Relaxed structures: I41/amd Zr9S2(110) on P-6m2 WC(10-10)

1 cell of Zr9S2(110) on 16 of WC(10-10), with [1-1-1] along [1-210]; the film is strained by +3.3% and −4.0% in the plane and +0.6% along its normal. The learned potential PET-MAD placed the film on the substrate, for up to three pairs of terminations. DFT then relaxed up to 6 Å on each side of the interface, with the rest of the substrate held and the rest of the film rigid, and the same atoms of each slab alone.

The interface (80 C, 16 S, 80 W and 72 Zr atoms), relaxed in r2SCAN+rVV10:
248
Lattice="0 11.6196 0 -11.3315 -2.9049 0 0 0 38.4" pbc="T T F"
W -8.501 0 6.712
W -5.668 0 6.712
W -2.835 0 6.712
W -0.002 0 6.712
W -8.501 2.905 6.712
W -5.668 2.905 6.712
W -2.835 2.905 6.712
W -0.002 2.905 6.712
W -8.501 5.809 6.712
W -5.668 5.809 6.712
W -2.835 5.809 6.712
W -0.002 5.809 6.712
W -8.501 8.714 6.712
W -5.668 8.714 6.712
W -2.835 8.714 6.712
W -0.002 8.714 6.712
C -9.918 -1.453 7.438
C -7.086 -1.453 7.438
C -9.918 1.452 7.438
C -7.086 1.452 7.438
C -4.253 1.452 7.438
C -1.42 1.452 7.438
C -9.918 4.357 7.438
C -7.086 4.357 7.438
C -4.253 4.357 7.438
C -1.42 4.357 7.438
C -9.918 7.262 7.438
C -7.086 7.262 7.438
C -4.253 7.262 7.438
C -1.42 7.262 7.438
C -4.253 10.167 7.438
C -1.42 10.167 7.438
W -8.5 -1.452 9.143
W -5.667 -1.452 9.143
W -8.5 1.452 9.143
W -5.667 1.453 9.143
W -2.834 1.453 9.143
W -0.002 1.453 9.143
W -8.5 4.357 9.143
W -5.667 4.357 9.143
W -2.834 4.357 9.143
W -0.002 4.357 9.143
W -8.5 7.262 9.143
W -5.667 7.262 9.143
W -2.834 7.262 9.143
W -0.002 7.262 9.143
W -2.834 10.167 9.143
W -0.002 10.167 9.143
C -9.92 0 9.999
C -7.087 0 9.999
C -4.254 0 9.999
C -1.422 0 9.999
C -9.92 2.905 9.999
C -7.087 2.905 9.999
C -4.254 2.905 9.999
C -1.422 2.905 9.999
C -9.92 5.81 9.999
C -7.087 5.81 9.999
C -4.254 5.81 9.999
C -1.422 5.81 9.999
C -9.92 8.715 9.999
C -7.087 8.715 9.999
C -4.254 8.715 9.999
C -1.422 8.715 9.999
W -8.499 0 11.673
W -5.666 0 11.673
W -2.833 0 11.673
W 0 0 11.673
W -8.499 2.905 11.673
W -5.666 2.905 11.673
W -2.833 2.905 11.673
W 0 2.905 11.673
W -8.499 5.81 11.673
W -5.666 5.81 11.673
W -2.833 5.81 11.673
W 0 5.81 11.673
W -8.499 8.715 11.673
W -5.666 8.715 11.673
W -2.833 8.715 11.673
W 0 8.715 11.673
C -9.915 -1.452 12.511
C -7.082 -1.452 12.511
C -9.915 1.453 12.511
C -7.082 1.452 12.511
C -4.249 1.452 12.511
C -1.416 1.453 12.511
C -9.915 4.357 12.511
C -7.082 4.357 12.511
C -4.249 4.357 12.511
C -1.416 4.357 12.511
C -9.915 7.262 12.511
C -7.082 7.262 12.511
C -4.249 7.262 12.511
C -1.416 7.262 12.511
C -4.249 10.167 12.511
C -1.416 10.167 12.511
W -11.328 -1.459 14.142
W -8.488 -1.458 14.186
W -5.671 -1.449 14.204
W -8.491 1.455 14.194
W -5.67 1.458 14.197
W -2.841 1.453 14.168
W -11.329 4.357 14.194
W -8.496 4.359 14.212
W -5.668 4.371 14.211
W -2.841 4.371 14.198
W -0.001 4.368 14.161
W -11.324 7.242 14.178
W -8.495 7.251 14.209
W -5.67 7.265 14.215
W -2.836 7.256 14.193
W -2.836 10.16 14.167
C -9.89 -0.002 14.975
C -4.263 0.003 15.019
C -1.413 -0.013 14.963
C -9.896 2.898 15.03
C -4.248 2.918 15.029
C -1.447 2.907 14.975
C -1.435 5.813 15.043
C -9.898 8.707 14.994
C -4.28 8.725 15.024
C -1.395 8.7 15.019
C -7.081 0.003 15.055
C -7.085 2.911 15.052
C -9.917 5.796 15.075
C -7.084 5.813 15.083
C -4.243 5.826 15.083
C -7.077 8.714 15.066
W -0.002 2.878 16.535
W -2.808 -0.016 16.623
W -11.328 2.881 16.647
W -2.837 8.727 16.614
W -0.004 11.617 16.584
W -8.528 -0.021 16.721
W -5.651 0.03 16.748
W -2.813 2.882 16.686
W -5.663 2.951 16.708
W -8.516 8.7 16.723
W -8.51 2.881 16.765
W -8.515 5.78 16.779
W -2.824 5.824 16.802
W -5.656 5.858 16.765
W -0.009 8.697 16.772
W -5.663 8.761 16.784
C -4.264 1.502 17.446
C -9.973 -1.471 17.473
C -1.398 1.386 17.503
C -1.447 10.107 17.49
C -7.145 -1.447 17.627
C -9.955 1.396 17.551
C -7.074 1.453 17.56
C -9.944 4.27 17.643
C -4.193 4.346 17.582
C -7.098 4.356 17.636
C -1.336 4.355 17.61
C -9.993 7.309 17.555
C -1.431 7.285 17.555
C -4.232 7.368 17.613
C -4.191 10.251 17.646
C -7.084 7.282 17.673
Zr -11.158 -0.082 19.071
Zr -3.342 0.528 19.231
Zr -2.519 8.68 19.242
Zr -0.392 11.174 19.218
Zr -0.404 6.113 19.305
Zr -8.689 -1.798 19.39
Zr -8.474 1.262 19.387
Zr -5.717 1.949 19.386
Zr -2.706 3.701 19.394
Zr -5.556 4.699 19.359
Zr -8.682 7.054 19.367
Zr -5.806 -1.224 19.451
Zr -8.618 4.234 19.547
Zr -5.572 7.468 19.526
S -1.46 1.579 20.799
S -9.833 2.5 21.079
S -4.349 9.237 21.114
Zr -2.95 5.551 21.221
Zr -11.241 6.293 21.183
S -7.08 5.902 21.253
Zr -2.432 10.901 21.648
Zr -0.343 3.771 21.704
Zr -8.578 -0.402 21.979
Zr -5.478 0.578 22.003
Zr -5.934 3.615 22.244
Zr -8.143 8.223 22.249
Zr -11.323 3.8 22.582
Zr -2.77 8.026 22.594
Zr -11.127 -2.143 22.735
Zr -2.986 2.289 22.788
Zr -8.495 2.247 23.345
Zr -8.751 5.495 23.285
Zr -5.387 6.342 23.291
Zr -5.612 9.571 23.378
Zr -2.413 5.213 23.983
Zr -0.384 9.519 23.968
S -7.055 0.106 24.103
S -4.515 3.945 24.448
S -9.607 7.88 24.446
Zr -2.914 -0.391 24.455
Zr -11.196 0.594 24.456
S -1.395 7.363 24.781
Zr -8.87 -1.397 24.971
Zr -5.244 1.605 24.978
Zr -7.105 4.199 25.463
Zr -7.019 7.623 25.468
Zr -10.263 3.764 25.624
Zr -3.859 8.052 25.625
Zr -0.324 0.344 25.965
Zr -2.461 2.758 25.963
Zr -5.987 -1.106 26.412
Zr -8.135 1.305 26.416
Zr -4.614 5.196 26.746
Zr -9.508 6.616 26.745
Zr -1.434 5.622 26.895
Zr -1.358 9.099 26.89
Zr -3.188 0.048 27.424
Zr -10.929 0.152 27.424
S -7.059 5.91 27.578
S -10.185 2.496 27.9
S -3.935 9.325 27.899
Zr -8.599 -1.789 27.954
Zr -5.509 1.995 27.964
S -1.393 1.555 28.282
Zr -8.079 3.764 28.449
Zr -6.044 8.056 28.448
Zr -11.013 4.919 28.917
Zr -3.106 6.903 28.919
Zr -2.735 3.71 29.07
Zr -0.049 11.018 29.063
Zr -5.479 -0.635 29.533
Zr -8.644 0.829 29.536
Zr -5.634 5.132 29.859
Zr -8.488 6.678 29.854
Zr -0.204 5.181 30.1
Zr -2.582 9.539 30.1
Zr -11.171 -0.821 30.337
Zr -2.954 1.016 30.33
Zr -6.141 2.255 30.807
Zr -7.973 9.555 30.798
S -1.393 7.36 30.943
Zr -8.602 4.19 31.228
Zr -5.525 7.62 31.227
S -4.008 3.369 31.466
S -10.115 8.453 31.451
S -7.063 0.095 31.596
Zr -3.145 5.7 31.677
Zr -10.979 6.122 31.67

The strained slab of I41/amd Zr9S2(110) alone (16 S and 72 Zr atoms), relaxed in r2SCAN+rVV10:
88
Lattice="0 11.6196 0 -11.3315 -2.9049 0 0 0 26.88" pbc="T T F"
Zr -1.467 -0.092 6.918
Zr -1.333 3.228 6.919
Zr -4.497 -0.285 7.15
Zr -9.634 0.515 7.15
Zr -5.99 4.748 7.448
Zr -8.148 7.102 7.449
Zr -0.155 6.01 7.639
Zr -2.645 8.743 7.642
Zr -7.104 -1.564 8.2
Zr -7.027 1.796 8.2
Zr -10.348 -2.074 8.266
Zr -3.785 2.305 8.264
Zr -8.802 4.388 8.631
Zr -5.332 7.463 8.634
Zr -2.947 5.399 8.926
Zr -11.184 6.452 8.924
S -1.401 1.568 9.026
S -9.547 2.034 9.216
S -4.586 9.817 9.217
S -7.067 5.925 9.624
Zr -2.403 -0.609 9.751
Zr -0.398 3.744 9.752
Zr -8.726 -0.33 10.221
Zr -5.403 0.562 10.222
Zr -5.78 3.705 10.384
Zr -8.353 8.147 10.384
Zr -11.276 3.816 10.642
Zr -2.859 8.035 10.644
Zr -11.277 -2.018 11.225
Zr -2.857 2.249 11.224
Zr -8.392 2.323 11.539
Zr -5.742 9.527 11.539
Zr -8.732 5.464 11.674
Zr -5.404 6.387 11.675
Zr -2.423 5.25 12.084
Zr -0.377 9.503 12.083
S -7.062 0.12 12.345
Zr -2.921 -0.377 12.697
Zr -11.203 0.608 12.698
S -4.522 3.959 12.689
S -9.614 7.894 12.688
S -1.402 7.377 13.023
Zr -8.877 -1.383 13.213
Zr -5.251 1.619 13.22
Zr -7.112 4.213 13.705
Zr -7.026 7.637 13.71
Zr -10.27 3.778 13.866
Zr -3.866 8.066 13.867
Zr -0.331 0.358 14.207
Zr -2.468 2.772 14.205
Zr -5.994 -1.091 14.654
Zr -8.142 1.319 14.658
Zr -4.621 5.21 14.988
Zr -9.515 6.63 14.987
Zr -1.441 5.637 15.137
Zr -1.365 9.113 15.133
Zr -3.195 0.062 15.666
Zr -10.936 0.166 15.666
S -7.066 5.925 15.82
S -10.192 2.511 16.142
S -3.942 9.339 16.141
Zr -8.606 -1.775 16.196
Zr -5.516 2.009 16.206
S -1.4 1.57 16.524
Zr -8.086 3.779 16.691
Zr -6.051 8.07 16.691
Zr -11.02 4.933 17.159
Zr -3.113 6.917 17.161
Zr -2.742 3.724 17.312
Zr -0.056 11.032 17.305
Zr -5.486 -0.62 17.775
Zr -8.651 0.844 17.778
Zr -5.641 5.146 18.101
Zr -8.495 6.692 18.096
Zr -0.211 5.196 18.342
Zr -2.589 9.553 18.342
Zr -11.178 -0.806 18.579
Zr -2.961 1.031 18.572
Zr -6.148 2.269 19.049
Zr -7.98 9.569 19.04
S -1.4 7.374 19.185
Zr -8.609 4.205 19.471
Zr -5.532 7.634 19.469
S -4.015 3.384 19.708
S -10.122 8.467 19.693
S -7.07 0.109 19.838
Zr -3.152 5.714 19.919
Zr -10.986 6.137 19.912

The interface (80 C, 16 S, 80 W and 72 Zr atoms), relaxed in r2SCAN+rVV10:
248
Lattice="0 11.6196 0 -11.3315 -2.9049 0 0 0 40.32" pbc="T T F"
W -8.501 0 7.363
W -5.668 0 7.363
W -2.835 0 7.363
W -0.002 0 7.363
W -8.501 2.905 7.363
W -5.668 2.905 7.363
W -2.835 2.905 7.363
W -0.002 2.905 7.363
W -8.501 5.809 7.363
W -5.668 5.809 7.363
W -2.835 5.809 7.363
W -0.002 5.809 7.363
W -8.501 8.714 7.363
W -5.668 8.714 7.363
W -2.835 8.714 7.363
W -0.002 8.714 7.363
C -9.918 -1.453 8.089
C -7.086 -1.453 8.089
C -9.918 1.452 8.089
C -7.086 1.452 8.089
C -4.253 1.452 8.089
C -1.42 1.452 8.089
C -9.918 4.357 8.089
C -7.086 4.357 8.089
C -4.253 4.357 8.089
C -1.42 4.357 8.089
C -9.918 7.262 8.089
C -7.086 7.262 8.089
C -4.253 7.262 8.089
C -1.42 7.262 8.089
C -4.253 10.167 8.089
C -1.42 10.167 8.089
W -8.5 -1.452 9.794
W -5.667 -1.452 9.794
W -8.5 1.452 9.794
W -5.667 1.453 9.794
W -2.834 1.453 9.794
W -0.002 1.453 9.794
W -8.5 4.357 9.794
W -5.667 4.357 9.794
W -2.834 4.357 9.794
W -0.002 4.357 9.794
W -8.5 7.262 9.794
W -5.667 7.262 9.794
W -2.834 7.262 9.794
W -0.002 7.262 9.794
W -2.834 10.167 9.794
W -0.002 10.167 9.794
C -9.92 0 10.65
C -7.087 0 10.65
C -4.254 0 10.65
C -1.422 0 10.65
C -9.92 2.905 10.65
C -7.087 2.905 10.65
C -4.254 2.905 10.65
C -1.422 2.905 10.65
C -9.92 5.81 10.65
C -7.087 5.81 10.65
C -4.254 5.81 10.65
C -1.422 5.81 10.65
C -9.92 8.715 10.65
C -7.087 8.715 10.65
C -4.254 8.715 10.65
C -1.422 8.715 10.65
W -8.499 0 12.324
W -5.666 0 12.324
W -2.833 0 12.324
W 0 0 12.324
W -8.499 2.905 12.324
W -5.666 2.905 12.324
W -2.833 2.905 12.324
W 0 2.905 12.324
W -8.499 5.81 12.324
W -5.666 5.81 12.324
W -2.833 5.81 12.324
W 0 5.81 12.324
W -8.499 8.715 12.324
W -5.666 8.715 12.324
W -2.833 8.715 12.324
W 0 8.715 12.324
C -9.915 -1.452 13.162
C -7.082 -1.452 13.162
C -9.915 1.453 13.162
C -7.082 1.452 13.162
C -4.249 1.452 13.162
C -1.416 1.453 13.162
C -9.915 4.357 13.162
C -7.082 4.357 13.162
C -4.249 4.357 13.162
C -1.416 4.357 13.162
C -9.915 7.262 13.162
C -7.082 7.262 13.162
C -4.249 7.262 13.162
C -1.416 7.262 13.162
C -4.249 10.167 13.162
C -1.416 10.167 13.162
W -8.5 1.441 14.819
W -5.655 1.444 14.849
W -2.827 4.343 14.83
W -0.004 4.345 14.847
W -8.499 4.362 14.815
W -5.664 4.351 14.814
W -11.329 7.272 14.818
W -5.672 7.279 14.838
W -2.838 7.271 14.821
W -0.001 7.254 14.812
W -8.494 -1.457 14.86
W -5.665 -1.452 14.879
W -2.829 1.449 14.871
W -0.001 1.455 14.858
W -8.493 7.274 14.851
W -2.842 10.171 14.859
C -9.944 2.893 15.64
C -7.068 2.902 15.625
C -9.883 5.82 15.638
C -4.254 5.812 15.603
C -1.437 8.713 15.634
C -9.938 -0.004 15.702
C -7.059 0.002 15.695
C -1.432 -0.005 15.695
C -4.236 2.901 15.687
C -1.407 2.897 15.74
C -7.104 5.814 15.659
C -1.399 5.801 15.652
C -9.889 8.718 15.703
C -4.261 8.717 15.72
C -4.246 -0.001 15.755
C -7.085 8.722 15.756
W -8.506 2.897 17.212
W -11.317 5.811 17.198
W -2.851 5.79 17.249
W -8.501 0.029 17.303
W -5.67 2.944 17.325
W -5.662 5.818 17.251
W -11.315 8.685 17.304
W -2.812 -0.005 17.448
W -2.835 2.943 17.401
W -8.502 5.794 17.4
W -0.003 5.815 17.383
W -5.668 8.68 17.444
W -2.822 8.67 17.378
W -11.326 -0.01 17.47
W -5.677 0.027 17.452
W -8.499 8.724 17.475
C -9.927 4.353 18.112
C -7.076 4.356 18.142
C -4.285 4.411 18.112
C -1.43 7.229 18.083
C -9.909 -1.446 18.211
C -7.13 -1.367 18.248
C -1.349 1.377 18.227
C -4.221 7.181 18.154
C -1.349 10.086 18.244
C -9.855 1.464 18.347
C -7.143 1.519 18.263
C -4.189 1.505 18.272
C -1.444 4.404 18.295
C -7.092 7.2 18.278
C -4.305 10.146 18.321
C -9.972 7.272 18.36
Zr -8.496 3.412 19.73
Zr -0.135 8.269 19.672
Zr -5.647 2.049 19.948
Zr -5.937 5.724 19.89
Zr -2.577 6.065 19.892
Zr -11.058 -2.62 19.987
Zr -8.778 -0.162 19.977
Zr -2.806 9.904 19.99
Zr -11.309 1.7 20.134
Zr -5.904 -1.498 20.176
Zr -2.542 1.713 20.154
Zr -8.595 6.984 20.242
S -4.244 0.14 21.053
S -6.495 8.02 21.374
S -9.722 4.847 21.48
S -1.931 3.623 21.648
Zr -4.014 7.698 22.029
Zr -4.362 4.243 22.061
Zr -7.359 4.055 22.366
Zr -1.012 7.959 22.353
Zr -8.667 9.157 22.412
Zr -10.968 -0.17 22.462
Zr -5.248 1.433 22.96
Zr -3.137 10.548 22.985
Zr -9.917 2.795 23.187
Zr -1.704 5.367 23.401
Zr -9.82 6.363 23.436
Zr -6.615 6.629 23.429
Zr -8.063 0.21 23.59
Zr -0.28 0.135 23.666
Zr -2.498 2.231 24.158
S -4.172 5.97 24.155
Zr -5.817 9.761 24.293
S -7.331 2.488 24.414
S -1.041 9.472 24.433
S -9.817 -1.276 24.737
Zr -5.192 3.8 24.994
Zr -3.152 8.139 24.982
Zr -8.165 4.983 25.392
Zr -0.153 6.985 25.391
Zr -11.112 0.907 25.558
Zr -8.532 8.157 25.556
Zr -2.68 -0.513 25.922
Zr -5.64 0.86 25.922
Zr -2.677 5.302 26.346
Zr -5.646 6.665 26.343
Zr -8.54 2.343 26.703
Zr -11.109 6.716 26.703
Zr -8.164 -0.83 26.875
Zr -0.155 1.176 26.874
Zr -3.138 2.318 27.341
Zr -5.183 9.653 27.341
S -9.823 4.532 27.559
S -1.052 3.626 27.825
S -7.265 8.343 27.826
Zr -5.7 4.048 27.931
Zr -2.609 7.92 27.935
S -4.16 0.175 28.201
Zr -0.321 5.95 28.477
Zr -7.995 6.017 28.475
Zr -9.791 0.472 28.853
Zr -9.86 8.588 28.857
Zr -6.619 0.911 29.009
Zr -1.701 11.058 29.009
Zr -3.103 4.733 29.405
Zr -5.215 7.223 29.402
Zr -8.783 3.26 29.841
Zr -10.865 5.806 29.834
Zr -0.951 2.257 30.07
Zr -7.365 9.711 30.068
Zr -4.076 1.866 30.334
Zr -4.239 10.088 30.335
S -9.824 -1.277 30.877
Zr -6.096 4.609 30.874
Zr -2.217 7.348 30.878
S -6.588 2.173 31.362
Zr -11.272 2.288 31.413
Zr -8.375 6.742 31.413
S -1.72 9.782 31.357
S -4.158 5.979 31.654
Zr -8.671 0.778 31.775
Zr -10.98 8.286 31.775
Zr -5.925 -0.254 32.246
Zr -2.397 0.586 32.243
Zr -2.527 3.843 32.209
Zr -5.796 8.108 32.205
Zr -8.386 -2.045 32.976
Zr -11.271 -0.512 32.983

The strained slab of I41/amd Zr9S2(110) alone (16 S and 72 Zr atoms), relaxed in r2SCAN+rVV10:
88
Lattice="0 11.6196 0 -11.3315 -2.9049 0 0 0 26.88" pbc="T T F"
Zr -8.375 3.795 6.576
Zr -11.278 5.191 6.576
Zr -5.932 5.545 7.342
Zr -2.388 6.343 7.343
Zr -5.787 2.341 7.398
Zr -2.535 9.548 7.398
Zr -10.931 2.416 7.728
Zr -8.721 6.571 7.727
S -4.16 0.135 7.854
Zr -8.345 0.863 8.125
Zr -11.305 8.124 8.124
S -1.681 3.939 8.225
S -6.638 7.949 8.223
Zr -6.075 -1.243 8.674
Zr -2.245 1.512 8.675
S -9.827 4.494 8.72
Zr -4.201 4.238 9.264
Zr -4.119 7.651 9.264
Zr -7.354 3.892 9.519
Zr -0.968 7.996 9.521
Zr -10.846 -0.042 9.696
Zr -8.806 9.026 9.695
Zr -5.188 1.36 10.169
Zr -3.135 10.528 10.17
Zr -1.687 5.224 10.565
Zr -6.636 6.665 10.563
Zr -9.866 2.739 10.715
Zr -9.787 6.247 10.715
Zr -0.327 0.11 11.079
Zr -7.995 0.16 11.081
S -4.162 5.945 11.381
Zr -5.728 9.786 11.65
Zr -2.594 2.103 11.65
S -7.251 2.483 11.74
S -1.072 9.406 11.739
S -9.827 -1.318 12.001
Zr -5.16 3.804 12.264
Zr -3.161 8.085 12.267
Zr -8.166 4.944 12.702
Zr -0.155 6.946 12.701
Zr -11.114 0.868 12.868
Zr -8.533 8.118 12.866
Zr -2.682 -0.552 13.233
Zr -5.641 0.821 13.232
Zr -2.679 5.263 13.656
Zr -5.648 6.626 13.653
Zr -8.541 2.304 14.013
Zr -11.111 6.676 14.013
Zr -8.166 -0.869 14.185
Zr -0.157 1.137 14.184
Zr -3.14 2.279 14.652
Zr -5.184 9.613 14.651
S -9.825 4.493 14.869
S -1.053 3.587 15.135
S -7.267 8.304 15.136
Zr -5.701 4.009 15.241
Zr -2.611 7.88 15.245
S -4.162 0.136 15.511
Zr -0.323 5.91 15.787
Zr -7.997 5.978 15.785
Zr -9.793 0.433 16.164
Zr -9.862 8.549 16.167
Zr -6.621 0.872 16.319
Zr -1.703 11.019 16.32
Zr -3.104 4.694 16.715
Zr -5.217 7.184 16.712
Zr -10.867 5.766 17.144
Zr -8.785 3.221 17.151
Zr -0.953 2.218 17.38
Zr -7.367 9.672 17.378
Zr -4.078 1.826 17.644
Zr -4.24 10.048 17.645
S -9.826 -1.316 18.187
Zr -6.098 4.57 18.184
Zr -2.219 7.309 18.189
S -6.59 2.134 18.672
Zr -11.274 2.249 18.723
Zr -8.377 6.702 18.724
S -1.722 9.743 18.667
S -4.16 5.94 18.965
Zr -8.673 0.738 19.085
Zr -10.982 8.247 19.085
Zr -2.529 3.804 19.52
Zr -5.798 8.069 19.515
Zr -5.926 -0.293 19.556
Zr -2.399 0.547 19.553
Zr -8.388 -2.084 20.286
Zr -11.273 -0.551 20.293

The interface (80 C, 16 S, 80 W and 72 Zr atoms), relaxed in r2SCAN+rVV10:
248
Lattice="0 11.6196 0 -11.3315 -2.9049 0 0 0 38.4" pbc="T T F"
W -8.501 0 6.515
W -5.668 0 6.515
W -2.835 0 6.515
W -0.002 0 6.515
W -8.501 2.905 6.515
W -5.668 2.905 6.515
W -2.835 2.905 6.515
W -0.002 2.905 6.515
W -8.501 5.809 6.515
W -5.668 5.809 6.515
W -2.835 5.809 6.515
W -0.002 5.809 6.515
W -8.501 8.714 6.515
W -5.668 8.714 6.515
W -2.835 8.714 6.515
W -0.002 8.714 6.515
C -9.918 -1.453 7.242
C -7.086 -1.453 7.242
C -9.918 1.452 7.242
C -7.086 1.452 7.242
C -4.253 1.452 7.242
C -1.42 1.452 7.242
C -9.918 4.357 7.242
C -7.086 4.357 7.242
C -4.253 4.357 7.242
C -1.42 4.357 7.242
C -9.918 7.262 7.242
C -7.086 7.262 7.242
C -4.253 7.262 7.242
C -1.42 7.262 7.242
C -4.253 10.167 7.242
C -1.42 10.167 7.242
W -8.5 -1.452 8.946
W -5.667 -1.452 8.946
W -8.5 1.452 8.946
W -5.667 1.453 8.946
W -2.834 1.453 8.946
W -0.002 1.453 8.946
W -8.5 4.357 8.946
W -5.667 4.357 8.946
W -2.834 4.357 8.946
W -0.002 4.357 8.946
W -8.5 7.262 8.946
W -5.667 7.262 8.946
W -2.834 7.262 8.946
W -0.002 7.262 8.946
W -2.834 10.167 8.946
W -0.002 10.167 8.946
C -9.92 0 9.802
C -7.087 0 9.802
C -4.254 0 9.802
C -1.422 0 9.802
C -9.92 2.905 9.802
C -7.087 2.905 9.802
C -4.254 2.905 9.802
C -1.422 2.905 9.802
C -9.92 5.81 9.802
C -7.087 5.81 9.802
C -4.254 5.81 9.802
C -1.422 5.81 9.802
C -9.92 8.715 9.802
C -7.087 8.715 9.802
C -4.254 8.715 9.802
C -1.422 8.715 9.802
W -8.499 0 11.476
W -5.666 0 11.476
W -2.833 0 11.476
W 0 0 11.476
W -8.499 2.905 11.476
W -5.666 2.905 11.476
W -2.833 2.905 11.476
W 0 2.905 11.476
W -8.499 5.81 11.476
W -5.666 5.81 11.476
W -2.833 5.81 11.476
W 0 5.81 11.476
W -8.499 8.715 11.476
W -5.666 8.715 11.476
W -2.833 8.715 11.476
W 0 8.715 11.476
C -9.915 -1.452 12.315
C -7.082 -1.452 12.315
C -9.915 1.453 12.315
C -7.082 1.452 12.315
C -4.249 1.452 12.315
C -1.416 1.453 12.315
C -9.915 4.357 12.315
C -7.082 4.357 12.315
C -4.249 4.357 12.315
C -1.416 4.357 12.315
C -9.915 7.262 12.315
C -7.082 7.262 12.315
C -4.249 7.262 12.315
C -1.416 7.262 12.315
C -4.249 10.167 12.315
C -1.416 10.167 12.315
W -11.327 -1.46 14.009
W -8.5 -1.454 13.989
W -2.834 1.442 13.978
W -11.325 1.454 14.004
W -8.501 1.457 14.008
W -5.676 1.456 13.989
W -8.502 4.348 13.994
W -5.668 4.359 13.996
W -2.832 4.373 13.984
W -8.502 7.266 13.975
W -5.658 7.253 13.976
W -2.826 7.258 13.997
W 0 7.27 14.012
W -5.666 10.166 13.973
W -2.83 10.176 13.989
W -0.002 10.175 14.017
C -7.09 -0.001 14.82
C -4.254 -0.001 14.812
C -4.273 2.911 14.8
C -1.387 2.898 14.793
C -9.946 5.821 14.835
C -7.066 5.798 14.793
C -7.076 8.708 14.781
C -4.247 8.713 14.793
C -9.916 -0.002 14.852
C -1.418 0.003 14.868
C -9.905 2.916 14.865
C -7.098 2.909 14.871
C -4.233 5.808 14.866
C -1.418 5.825 14.853
C -9.918 8.713 14.857
C -1.393 8.723 14.856
W -2.825 2.918 16.369
W -8.498 5.816 16.403
W -5.656 8.68 16.449
W -8.488 -0.025 16.507
W -5.668 -0.026 16.49
W -2.853 0.004 16.511
W -5.673 2.904 16.538
W -5.671 5.826 16.526
W -0.005 5.803 16.516
W -8.466 8.704 16.474
W -2.842 8.725 16.451
W -11.329 -2.902 16.607
W -8.511 2.922 16.602
W -0.008 2.892 16.552
W -11.328 5.849 16.614
W -2.829 5.826 16.592
C -1.427 4.336 17.115
C -7.105 7.213 17.088
C -7.035 -1.513 17.228
C -9.921 1.432 17.242
C -7.124 1.428 17.282
C -4.325 1.468 17.258
C -4.237 7.305 17.316
C -4.288 10.123 17.29
C -9.873 -1.423 17.394
C -1.517 1.436 17.376
C -4.196 4.298 17.395
C -9.907 4.434 17.402
C -7.08 4.436 17.416
C -9.809 7.305 17.441
C -1.389 7.295 17.401
C -1.498 10.191 17.466
Zr -3.137 2.559 18.903
Zr -8.501 5.785 19.052
Zr -2.591 8.489 19.114
Zr -5.631 10.015 19.074
Zr -1.407 0.031 19.239
Zr -6.175 1.304 19.201
Zr -11.235 3.93 19.208
Zr -5.563 4.414 19.188
Zr -9.608 8.921 19.235
Zr -9.522 0.789 19.33
S -3.899 0.258 19.872
S -7.381 7.906 20.042
S -0.444 4.57 20.137
Zr -2.801 5.116 20.795
Zr -5.019 7.346 20.815
Zr -0.043 9.531 20.85
Zr -8.048 3.077 20.967
S -9.603 -0.988 21.16
S -9.73 4.82 21.242
Zr -0.753 2.565 21.541
Zr -7.217 -1.827 21.683
Zr -4.085 2.049 21.734
Zr -3.577 10.299 21.773
Zr -2.132 7.748 22.148
Zr -5.703 4.598 22.244
Zr -8.126 6.66 22.302
Zr -11.071 2.746 22.486
Zr -10.369 8.808 22.808
Zr -8.799 0.721 22.898
S -6.595 2.216 22.886
S -3.903 6.185 23.041
S -1.17 10.107 23.017
Zr -5.566 -0.152 23.721
Zr -2.195 0.872 23.748
Zr -2.674 3.951 23.832
Zr -5.15 8.404 23.848
Zr -8.111 4.025 24.201
Zr -11.07 5.398 24.2
Zr -8.108 -1.78 24.625
Zr -11.077 -0.417 24.622
Zr -5.209 2.539 24.981
Zr -2.639 9.786 24.981
Zr -5.585 5.714 25.153
Zr -2.264 6.613 25.153
Zr -10.613 2.571 25.619
Zr -8.569 6.856 25.62
S -3.918 0.36 25.805
S -1.378 4.199 26.149
S -6.47 8.134 26.148
Zr -8.059 0.848 26.158
Zr -11.108 8.578 26.157
S -9.589 4.712 26.483
Zr -5.733 -1.143 26.673
Zr -2.107 1.859 26.68
Zr -3.962 4.441 27.16
Zr -3.89 7.887 27.157
Zr -7.122 4.006 27.285
Zr -0.725 8.316 27.287
Zr -10.664 0.118 27.63
Zr -8.512 9.305 27.633
Zr -4.968 1.599 28.164
Zr -2.87 10.722 28.153
Zr -1.464 5.472 28.471
Zr -6.384 6.852 28.468
Zr -9.625 3.002 28.597
Zr -9.552 6.422 28.59
Zr -0.108 0.301 29.066
Zr -7.735 0.417 29.064
S -3.923 6.164 29.203
S -7.115 2.808 29.598
S -0.725 9.527 29.597
S -9.584 -1.094 29.812
Zr -2.422 2.27 29.878
Zr -5.407 10.072 29.87
Zr -5.025 4.117 30.146
Zr -2.824 8.217 30.129
Zr -10.902 1.006 30.581
Zr -11.237 4.246 30.599
Zr -7.945 5.183 30.592
Zr -8.27 8.42 30.577
Zr -2.281 -0.55 31.142
Zr -5.572 1.256 31.154
Zr -5.319 6.892 31.35
Zr -2.538 5.447 31.354
Zr -8.55 2.38 31.685
Zr -10.62 7.039 31.689
Zr -11.081 -1.75 31.873
Zr -8.103 -0.444 31.884
